Relaxed structures from a DFT study of the solute Ru on the (111) surface of Cu (Fm-3m); unreconstructed, with the A step (close-packed, with a square microfacet), on the vicinal (557) surface with terraces 12.4 Å wide, one Ru per 7.6 Å of step

They can include metastable forms, forms that only their symmetry keeps from distorting, and reference structures, such as a clean host or a free molecule. Many lattices were held, and may come from another functional.

A slab (83 Cu and 1 Ru atoms), relaxed in PBEsol with the first 42 atoms held:
84
Lattice="7.5721 0 0 3.786 12.5568 0 0 0 23.7" pbc="T T F"
Cu 3.155 8.561 5.507
Cu 5.679 8.561 5.507
Cu 8.203 8.561 5.507
Cu 4.417 10.718 5.866
Cu 6.941 10.718 5.866
Cu 9.465 10.718 5.866
Cu 1.893 0.317 6.224
Cu 4.417 0.317 6.224
Cu 6.941 0.317 6.224
Cu 3.155 2.473 6.583
Cu 5.679 2.473 6.583
Cu 8.203 2.473 6.583
Cu 1.893 4.63 6.942
Cu 4.417 4.63 6.942
Cu 6.941 4.63 6.942
Cu 3.155 6.786 7.301
Cu 5.679 6.786 7.301
Cu 8.203 6.786 7.301
Cu 4.417 8.942 7.659
Cu 6.941 8.942 7.659
Cu 9.465 8.942 7.659
Cu 5.679 11.098 8.018
Cu 8.203 11.098 8.018
Cu 10.727 11.098 8.018
Cu 0.631 0.698 8.377
Cu 3.155 0.698 8.377
Cu 5.679 0.698 8.377
Cu 1.893 2.854 8.736
Cu 4.417 2.854 8.736
Cu 6.941 2.854 8.736
Cu 3.155 5.01 9.094
Cu 5.679 5.01 9.094
Cu 8.203 5.01 9.094
Cu 4.417 7.166 9.453
Cu 6.941 7.166 9.453
Cu 9.465 7.166 9.453
Cu 3.155 9.322 9.812
Cu 5.679 9.322 9.812
Cu 8.203 9.322 9.812
Cu 4.417 11.479 10.171
Cu 6.941 11.479 10.171
Cu 9.465 11.479 10.171
Cu 1.892 1.076 10.51
Cu 4.418 1.076 10.51
Cu 6.941 1.076 10.507
Cu 3.155 3.238 10.863
Cu 5.681 3.239 10.863
Cu 8.202 3.239 10.863
Cu 1.893 5.405 11.24
Cu 4.417 5.405 11.24
Cu 6.941 5.406 11.241
Cu 3.155 7.544 11.62
Cu 5.676 7.545 11.609
Cu 8.206 7.545 11.609
Cu 4.421 9.702 11.938
Cu 9.461 9.702 11.938
Cu 6.941 9.706 11.957
Cu 5.678 11.86 12.315
Cu 8.204 11.86 12.315
Cu 10.727 11.872 12.3
Cu 0.633 1.465 12.643
Cu 3.155 1.467 12.643
Cu 5.677 1.465 12.643
Cu 6.941 3.64 12.985
Cu 1.893 3.655 12.985
Cu 4.417 3.655 12.985
Cu 3.155 5.81 13.436
Cu 5.686 5.804 13.434
Cu 8.196 5.804 13.434
Cu 6.941 7.953 13.743
Cu 4.428 7.939 13.77
Cu 9.454 7.939 13.77
Ru 3.155 10.098 14.076
Cu 5.687 10.086 14.109
Cu 8.195 10.086 14.109
Cu 6.941 12.231 14.434
Cu 4.424 12.24 14.468
Cu 9.458 12.24 14.468
Cu 1.897 1.806 14.768
Cu 4.413 1.806 14.768
Cu 6.941 1.797 14.772
Cu 5.68 3.903 15.041
Cu 8.202 3.903 15.041
Cu 3.155 3.913 15.05

A slab (83 Cu and 1 Ru atoms), relaxed in PBEsol with the first 42 atoms held:
84
Lattice="7.5721 0 0 3.786 12.5568 0 0 0 23.7" pbc="T T F"
Cu 3.155 8.561 5.507
Cu 5.679 8.561 5.507
Cu 8.203 8.561 5.507
Cu 4.417 10.718 5.866
Cu 6.941 10.718 5.866
Cu 9.465 10.718 5.866
Cu 1.893 0.317 6.224
Cu 4.417 0.317 6.224
Cu 6.941 0.317 6.224
Cu 3.155 2.473 6.583
Cu 5.679 2.473 6.583
Cu 8.203 2.473 6.583
Cu 1.893 4.63 6.942
Cu 4.417 4.63 6.942
Cu 6.941 4.63 6.942
Cu 3.155 6.786 7.301
Cu 5.679 6.786 7.301
Cu 8.203 6.786 7.301
Cu 4.417 8.942 7.659
Cu 6.941 8.942 7.659
Cu 9.465 8.942 7.659
Cu 5.679 11.098 8.018
Cu 8.203 11.098 8.018
Cu 10.727 11.098 8.018
Cu 0.631 0.698 8.377
Cu 3.155 0.698 8.377
Cu 5.679 0.698 8.377
Cu 1.893 2.854 8.736
Cu 4.417 2.854 8.736
Cu 6.941 2.854 8.736
Cu 3.155 5.01 9.094
Cu 5.679 5.01 9.094
Cu 8.203 5.01 9.094
Cu 4.417 7.166 9.453
Cu 6.941 7.166 9.453
Cu 9.465 7.166 9.453
Cu 3.155 9.322 9.812
Cu 5.679 9.322 9.812
Cu 8.203 9.322 9.812
Cu 4.417 11.479 10.171
Cu 6.941 11.479 10.171
Cu 9.465 11.479 10.171
Cu 1.894 1.076 10.509
Cu 4.417 1.075 10.51
Cu 6.94 1.076 10.509
Cu 3.155 3.235 10.86
Cu 5.679 3.235 10.86
Cu 8.203 3.231 10.86
Cu 4.417 5.406 11.241
Cu 1.891 5.402 11.252
Cu 6.943 5.402 11.252
Cu 3.156 7.547 11.61
Cu 5.678 7.547 11.61
Cu 8.203 7.56 11.596
Cu 4.417 9.705 11.953
Cu 6.94 9.704 11.953
Cu 9.467 9.704 11.953
Cu 5.678 11.867 12.303
Cu 8.203 11.858 12.305
Cu 10.728 11.867 12.303
Cu 0.631 1.465 12.648
Cu 3.16 1.465 12.643
Cu 5.674 1.465 12.643
Cu 1.902 3.621 12.985
Cu 6.932 3.621 12.985
Cu 4.417 3.657 12.986
Cu 3.167 5.818 13.441
Cu 5.667 5.818 13.441
Ru 8.203 5.807 13.475
Cu 4.417 7.963 13.747
Cu 6.939 7.969 13.762
Cu 9.467 7.969 13.762
Cu 3.158 10.105 14.082
Cu 5.676 10.105 14.082
Cu 8.203 10.1 14.09
Cu 4.417 12.235 14.44
Cu 6.943 12.231 14.428
Cu 9.463 12.231 14.428
Cu 1.893 1.791 14.783
Cu 4.417 1.809 14.768
Cu 6.941 1.791 14.783
Cu 3.148 3.917 15.049
Cu 5.686 3.917 15.049
Cu 8.203 3.887 15.074

A slab (83 Cu and 1 Ru atoms, net moment 0.9 μB), relaxed in PBEsol with the first 42 atoms held:
84
Lattice="7.5721 0 0 3.786 12.5568 0 0 0 23.7" pbc="T T F"
Cu 3.155 8.561 5.507
Cu 5.679 8.561 5.507
Cu 8.203 8.561 5.507
Cu 4.417 10.718 5.866
Cu 6.941 10.718 5.866
Cu 9.465 10.718 5.866
Cu 1.893 0.317 6.224
Cu 4.417 0.317 6.224
Cu 6.941 0.317 6.224
Cu 3.155 2.473 6.583
Cu 5.679 2.473 6.583
Cu 8.203 2.473 6.583
Cu 1.893 4.63 6.942
Cu 4.417 4.63 6.942
Cu 6.941 4.63 6.942
Cu 3.155 6.786 7.301
Cu 5.679 6.786 7.301
Cu 8.203 6.786 7.301
Cu 4.417 8.942 7.659
Cu 6.941 8.942 7.659
Cu 9.465 8.942 7.659
Cu 5.679 11.098 8.018
Cu 8.203 11.098 8.018
Cu 10.727 11.098 8.018
Cu 0.631 0.698 8.377
Cu 3.155 0.698 8.377
Cu 5.679 0.698 8.377
Cu 1.893 2.854 8.736
Cu 4.417 2.854 8.736
Cu 6.941 2.854 8.736
Cu 3.155 5.01 9.094
Cu 5.679 5.01 9.094
Cu 8.203 5.01 9.094
Cu 4.417 7.166 9.453
Cu 6.941 7.166 9.453
Cu 9.465 7.166 9.453
Cu 3.155 9.322 9.812
Cu 5.679 9.322 9.812
Cu 8.203 9.322 9.812
Cu 4.417 11.479 10.171
Cu 6.941 11.479 10.171
Cu 9.465 11.479 10.171
Cu 1.892 1.078 10.513
Cu 4.417 1.079 10.509
Cu 6.942 1.078 10.513
Cu 3.159 3.237 10.86
Cu 5.675 3.237 10.86
Cu 8.203 3.238 10.853
Cu 1.897 5.404 11.238
Cu 6.937 5.404 11.238
Cu 4.417 5.404 11.252
Cu 3.155 7.541 11.612
Cu 5.679 7.541 11.612
Cu 8.203 7.545 11.6
Cu 4.417 9.705 11.951
Cu 6.941 9.708 11.95
Cu 9.466 9.708 11.95
Cu 5.677 11.872 12.305
Cu 8.203 11.871 12.301
Cu 10.729 11.872 12.305
Cu 3.156 1.473 12.647
Cu 5.678 1.473 12.647
Cu 0.631 1.478 12.651
Cu 1.9 3.646 12.969
Cu 6.934 3.646 12.969
Cu 4.417 3.65 12.999
Cu 8.203 5.823 13.429
Cu 3.155 5.804 13.458
Cu 5.679 5.804 13.458
Cu 4.417 7.958 13.74
Cu 6.941 7.958 13.736
Cu 9.465 7.958 13.736
Cu 3.155 10.096 14.08
Cu 5.68 10.096 14.08
Cu 8.203 10.092 14.08
Cu 4.417 12.23 14.433
Cu 6.94 12.226 14.425
Cu 9.466 12.226 14.425
Cu 1.893 1.803 14.782
Cu 4.417 1.788 14.777
Cu 6.941 1.803 14.782
Cu 3.168 3.899 15.081
Cu 5.666 3.899 15.081
Ru 8.203 3.952 15.074

A slab (84 Cu and 1 Ru atoms, net moment 1.7 μB), relaxed in PBEsol with the first 42 atoms held:
85
Lattice="7.5721 0 0 3.786 12.5568 0 0 0 23.7" pbc="T T F"
Cu 3.155 8.561 5.507
Cu 5.679 8.561 5.507
Cu 8.203 8.561 5.507
Cu 4.417 10.718 5.866
Cu 6.941 10.718 5.866
Cu 9.465 10.718 5.866
Cu 1.893 0.317 6.224
Cu 4.417 0.317 6.224
Cu 6.941 0.317 6.224
Cu 3.155 2.473 6.583
Cu 5.679 2.473 6.583
Cu 8.203 2.473 6.583
Cu 1.893 4.63 6.942
Cu 4.417 4.63 6.942
Cu 6.941 4.63 6.942
Cu 3.155 6.786 7.301
Cu 5.679 6.786 7.301
Cu 8.203 6.786 7.301
Cu 4.417 8.942 7.659
Cu 6.941 8.942 7.659
Cu 9.465 8.942 7.659
Cu 5.679 11.098 8.018
Cu 8.203 11.098 8.018
Cu 10.727 11.098 8.018
Cu 0.631 0.698 8.377
Cu 3.155 0.698 8.377
Cu 5.679 0.698 8.377
Cu 1.893 2.854 8.736
Cu 4.417 2.854 8.736
Cu 6.941 2.854 8.736
Cu 3.155 5.01 9.094
Cu 5.679 5.01 9.094
Cu 8.203 5.01 9.094
Cu 4.417 7.166 9.453
Cu 6.941 7.166 9.453
Cu 9.465 7.166 9.453
Cu 3.155 9.322 9.812
Cu 5.679 9.322 9.812
Cu 8.203 9.322 9.812
Cu 4.417 11.479 10.171
Cu 6.941 11.479 10.171
Cu 9.465 11.479 10.171
Cu 1.89 1.077 10.511
Cu 4.42 1.077 10.511
Cu 6.941 1.079 10.511
Cu 3.155 3.232 10.86
Cu 5.681 3.24 10.867
Cu 8.201 3.24 10.867
Cu 1.899 5.399 11.226
Cu 4.411 5.399 11.226
Cu 6.941 5.405 11.232
Cu 3.155 7.547 11.627
Cu 5.677 7.553 11.6
Cu 8.205 7.553 11.6
Cu 4.418 9.702 11.963
Cu 6.941 9.701 11.96
Cu 9.464 9.702 11.963
Cu 5.678 11.865 12.304
Cu 8.204 11.865 12.304
Cu 10.727 11.867 12.302
Cu 3.155 1.466 12.643
Cu 0.628 1.476 12.65
Cu 5.682 1.476 12.65
Cu 1.896 3.638 12.988
Cu 4.414 3.638 12.988
Cu 6.941 3.656 12.994
Cu 3.155 5.804 13.421
Cu 5.618 5.811 13.377
Cu 8.264 5.811 13.377
Cu 4.42 7.958 13.777
Cu 6.941 7.956 13.782
Cu 9.462 7.958 13.777
Cu 3.155 10.102 14.093
Cu 5.68 10.1 14.094
Cu 8.202 10.1 14.094
Cu 4.416 12.239 14.427
Cu 6.941 12.233 14.427
Cu 9.466 12.239 14.427
Cu 1.89 1.811 14.766
Cu 4.42 1.811 14.766
Cu 6.941 1.828 14.77
Cu 3.155 3.909 15.063
Cu 5.655 3.952 15.091
Cu 8.227 3.952 15.091
Ru 6.941 6.038 15.398

A slab (84 Cu and 1 Ru atoms, net moment 2.5 μB), relaxed in PBEsol with the first 42 atoms held:
85
Lattice="7.5721 0 0 3.786 12.5568 0 0 0 23.7" pbc="T T F"
Cu 3.155 8.561 5.507
Cu 5.679 8.561 5.507
Cu 8.203 8.561 5.507
Cu 4.417 10.718 5.866
Cu 6.941 10.718 5.866
Cu 9.465 10.718 5.866
Cu 1.893 0.317 6.224
Cu 4.417 0.317 6.224
Cu 6.941 0.317 6.224
Cu 3.155 2.473 6.583
Cu 5.679 2.473 6.583
Cu 8.203 2.473 6.583
Cu 1.893 4.63 6.942
Cu 4.417 4.63 6.942
Cu 6.941 4.63 6.942
Cu 3.155 6.786 7.301
Cu 5.679 6.786 7.301
Cu 8.203 6.786 7.301
Cu 4.417 8.942 7.659
Cu 6.941 8.942 7.659
Cu 9.465 8.942 7.659
Cu 5.679 11.098 8.018
Cu 8.203 11.098 8.018
Cu 10.727 11.098 8.018
Cu 0.631 0.698 8.377
Cu 3.155 0.698 8.377
Cu 5.679 0.698 8.377
Cu 1.893 2.854 8.736
Cu 4.417 2.854 8.736
Cu 6.941 2.854 8.736
Cu 3.155 5.01 9.094
Cu 5.679 5.01 9.094
Cu 8.203 5.01 9.094
Cu 4.417 7.166 9.453
Cu 6.941 7.166 9.453
Cu 9.465 7.166 9.453
Cu 3.155 9.322 9.812
Cu 5.679 9.322 9.812
Cu 8.203 9.322 9.812
Cu 4.417 11.479 10.171
Cu 6.941 11.479 10.171
Cu 9.465 11.479 10.171
Cu 1.894 1.079 10.507
Cu 4.417 1.069 10.522
Cu 6.94 1.079 10.507
Cu 3.155 3.232 10.868
Cu 5.679 3.232 10.868
Cu 8.203 3.244 10.861
Cu 1.898 5.404 11.239
Cu 4.417 5.402 11.239
Cu 6.936 5.404 11.239
Cu 3.165 7.55 11.626
Cu 5.669 7.55 11.626
Cu 8.203 7.538 11.606
Cu 4.417 9.705 11.941
Cu 6.949 9.701 11.934
Cu 9.457 9.701 11.934
Cu 5.681 11.867 12.296
Cu 8.203 11.857 12.346
Cu 10.725 11.867 12.296
Cu 0.631 1.475 12.633
Cu 3.152 1.449 12.661
Cu 5.682 1.449 12.661
Cu 1.896 3.65 12.988
Cu 4.417 3.641 12.985
Cu 6.938 3.65 12.988
Cu 3.164 5.812 13.435
Cu 5.67 5.812 13.435
Cu 8.203 5.801 13.424
Cu 6.949 7.932 13.734
Cu 9.457 7.932 13.734
Cu 4.417 7.978 13.818
Cu 3.084 10.064 14.047
Cu 5.75 10.064 14.047
Cu 8.203 10.078 14.088
Cu 4.417 12.304 14.425
Cu 6.924 12.211 14.496
Cu 9.483 12.211 14.496
Cu 1.897 1.823 14.775
Cu 4.417 1.789 14.777
Cu 6.937 1.823 14.775
Cu 3.162 3.912 15.044
Cu 5.673 3.912 15.044
Cu 8.203 3.924 15.046
Ru 4.417 10.482 15.968

A slab (84 Cu and 1 Ru atoms, net moment 2.6 μB), relaxed in PBEsol with the first 42 atoms held:
85
Lattice="7.5721 0 0 3.786 12.5568 0 0 0 23.7" pbc="T T F"
Cu 3.155 8.561 5.507
Cu 5.679 8.561 5.507
Cu 8.203 8.561 5.507
Cu 4.417 10.718 5.866
Cu 6.941 10.718 5.866
Cu 9.465 10.718 5.866
Cu 1.893 0.317 6.224
Cu 4.417 0.317 6.224
Cu 6.941 0.317 6.224
Cu 3.155 2.473 6.583
Cu 5.679 2.473 6.583
Cu 8.203 2.473 6.583
Cu 1.893 4.63 6.942
Cu 4.417 4.63 6.942
Cu 6.941 4.63 6.942
Cu 3.155 6.786 7.301
Cu 5.679 6.786 7.301
Cu 8.203 6.786 7.301
Cu 4.417 8.942 7.659
Cu 6.941 8.942 7.659
Cu 9.465 8.942 7.659
Cu 5.679 11.098 8.018
Cu 8.203 11.098 8.018
Cu 10.727 11.098 8.018
Cu 0.631 0.698 8.377
Cu 3.155 0.698 8.377
Cu 5.679 0.698 8.377
Cu 1.893 2.854 8.736
Cu 4.417 2.854 8.736
Cu 6.941 2.854 8.736
Cu 3.155 5.01 9.094
Cu 5.679 5.01 9.094
Cu 8.203 5.01 9.094
Cu 4.417 7.166 9.453
Cu 6.941 7.166 9.453
Cu 9.465 7.166 9.453
Cu 3.155 9.322 9.812
Cu 5.679 9.322 9.812
Cu 8.203 9.322 9.812
Cu 4.417 11.479 10.171
Cu 6.941 11.479 10.171
Cu 9.465 11.479 10.171
Cu 1.893 1.072 10.513
Cu 4.418 1.078 10.509
Cu 6.94 1.078 10.509
Cu 3.154 3.239 10.864
Cu 5.679 3.232 10.867
Cu 8.204 3.239 10.864
Cu 1.893 5.408 11.246
Cu 4.421 5.403 11.24
Cu 6.937 5.403 11.24
Cu 3.162 7.542 11.604
Cu 5.679 7.549 11.646
Cu 8.196 7.542 11.604
Cu 4.42 9.698 11.945
Cu 6.938 9.698 11.945
Cu 9.465 9.705 11.941
Cu 5.679 11.853 12.315
Cu 8.205 11.868 12.3
Cu 10.726 11.868 12.3
Cu 0.63 1.465 12.644
Cu 3.156 1.465 12.644
Cu 5.679 1.447 12.658
Cu 1.893 3.643 12.985
Cu 4.42 3.645 12.985
Cu 6.938 3.645 12.985
Cu 3.165 5.789 13.432
Cu 5.679 5.815 13.442
Cu 8.193 5.789 13.432
Cu 9.465 7.887 13.705
Cu 4.401 7.957 13.801
Cu 6.957 7.957 13.801
Cu 3.226 10.136 14.065
Cu 5.679 10.099 14.091
Cu 8.132 10.136 14.065
Cu 4.424 12.252 14.437
Cu 6.934 12.252 14.437
Cu 9.465 12.188 14.495
Cu 1.893 1.806 14.771
Cu 4.425 1.793 14.774
Cu 6.933 1.793 14.774
Cu 3.159 3.896 15.044
Cu 5.679 3.907 15.042
Cu 8.199 3.896 15.044
Ru 9.465 9.117 15.747
